Crystal record: OsGaOCl4 (C2/m)

This crystal was derived from OsTlOCl4 (C2/m; itself a constructed crystal) by replacing Tl by Ga.

Method
We optimised the atoms and lattice with plane-wave r2SCAN+rVV10, keeping the symmetry. For comparison we relaxed it with rVV10.

Computing times, on virtual CPUs of a shared AMD EPYC server
Method | k-points | One run
r2SCAN+rVV10 | 11×11×6 | 3 min on 1 CPU
rVV10 | 11×11×6 | 80 s on 1 CPU
HSE06 | 9×9×5 | 55 s on 6 CPUs
One run is the wall time to compute the 7-atom cell from scratch, at fixed geometry with those k-points, plus any analysis of its bands, orbitals and charges, which differs between methods.

A machine-learned potential finds that this structure, once disturbed, distorts and gains at least 60 meV per atom. The density of states is a broadened average over interpolated bands, and can be 20% or more from the value at the Fermi level itself.

Structure
The crystal is monoclinic (C2/m). Its primitive cell in extended XYZ format, in Å:
7
Lattice="-1.8271 -1.8008 5.6412 1.8271 -1.8008 5.6412 0 6.8985 0.0248" pbc="T T T"
O 0 3.449 0.012
Cl 0 -0.067 4.049
Cl 0 3.364 7.258
Cl 0 3.409 4.104
Cl 0 -0.112 7.203
Os 0 1.648 5.654
Ga 0 0 0

Properties
Property | Method and value
Formation energy (eV/atom) | r2SCAN+rVV10 gives −0.866, rVV10 gives −0.922
Volume per atom (Å³) | r2SCAN+rVV10 gives 20.34, rVV10 gives 21.13
Bulk modulus (GPa) | rVV10 gives 40
Density of states at E_F (states/eV per atom) | r2SCAN+rVV10 gives 0.29, rVV10 gives 0.40
Shear modulus (GPa) | rVV10 gives 23
Highest phonon at Γ (cm⁻¹) | r2SCAN+rVV10 gives 858, rVV10 gives 785

It has no band gap in r2SCAN+rVV10, and the states at the Fermi level are mainly Cl p and Os d. It has none in HSE06 either.

Stability
At 0 K, r2SCAN+rVV10 finds it unstable, with imaginary vibration at the zone centre (down to 65i cm⁻¹).